Relaxed point defects in MoTiAg22Ta8Cu8Te36Se4 (P-4)

Each is one defect in a periodic cell, named by the atoms that it adds and removes. Nearby atoms may have rearranged, and its site needn't be the most stable one. Unless it was free, the lattice is the bulk crystal's, which may come from another functional.

One Cu vacancy (Ag22Cu7MoSe4Ta8Te36Ti), relaxed in r2SCAN+rVV10:
79
Lattice="0 0 12.0144 14.0426 0 0 14.0426 14.0426 12.0144" pbc="T T T"
Te 2.087 0.655 1.489
Cu 8.422 2.792 3.007
Te 9.1 0.755 4.4
Te 17.524 3.561 4.397
Te 7.762 4.835 4.402
Se 13.396 1.928 4.623
Ti 14.044 0.004 6.01
Ag 11.228 1.394 5.993
Ta 8.449 2.795 6.008
Ag 15.438 2.813 6.001
Ag 5.62 4.2 6
Ag 9.846 5.615 6.02
Ta 16.846 5.593 6.013
Ag 14.05 7.033 6.026
Se 1.925 0.658 7.387
Te 6.41 2.126 7.614
Te 10.489 3.472 7.614
Te 14.804 4.923 7.62
Te 18.88 6.274 7.623
Te 9.203 7.759 7.611
Cu 8.444 2.816 9.004
Cu 16.836 5.612 9.012
Cu 11.243 8.429 9.003
Te 9.116 0.77 10.387
Te 17.534 3.577 10.4
Te 7.749 4.841 10.41
Te 11.906 6.394 10.41
Te 16.161 7.646 10.413
Te 20.338 9.18 10.389
Te 10.556 10.468 10.386
Te 13.368 2.073 10.52
Te 14.736 11.963 10.513
Ag 11.222 1.42 12.013
Ta 8.434 2.801 12.01
Ag 15.47 2.818 12.035
Ag 5.618 4.207 12.027
Ag 9.825 5.623 12.03
Ta 16.848 5.614 12.019
Ag 14.034 7.014 12.031
Ta 11.23 8.438 12.013
Ag 18.227 8.47 12.022
Ag 22.461 9.889 12.008
Ag 12.63 11.211 12.01
Ta 19.657 11.237 11.985
Ag 16.888 12.577 12.008
Mo 14.049 14.034 12.013
Ag 21.092 13.996 12.002
Te 26.015 13.349 13.511
Te 6.402 2.104 13.608
Te 10.462 3.489 13.641
Te 18.881 6.311 13.613
Te 9.185 7.777 13.609
Te 13.267 9.105 13.642
Te 14.818 4.935 13.65
Te 17.732 10.59 13.679
Te 21.586 11.882 13.665
Cu 16.866 5.612 15.03
Cu 11.214 8.444 15.022
Ag 14.051 14.031 15.038
Te 11.917 6.415 16.417
Te 16.195 7.645 16.434
Te 20.278 9.31 16.365
Te 10.539 10.48 16.418
Te 18.99 13.173 16.358
Se 14.705 12.119 16.663
Ag 18.3 8.428 18.037
Ta 11.238 8.455 18.023
Ag 22.417 9.813 17.997
Ag 12.635 11.241 18.002
Ta 19.63 11.244 18.039
Ag 16.893 12.676 18.026
Ag 21.009 14.037 17.987
Se 26.153 13.399 19.396
Te 13.274 9.135 19.631
Te 17.583 10.559 19.646
Te 21.692 11.922 19.631
Cu 19.648 11.225 21.013
Ag 14.042 14.038 21.004
Te 18.98 13.292 22.382
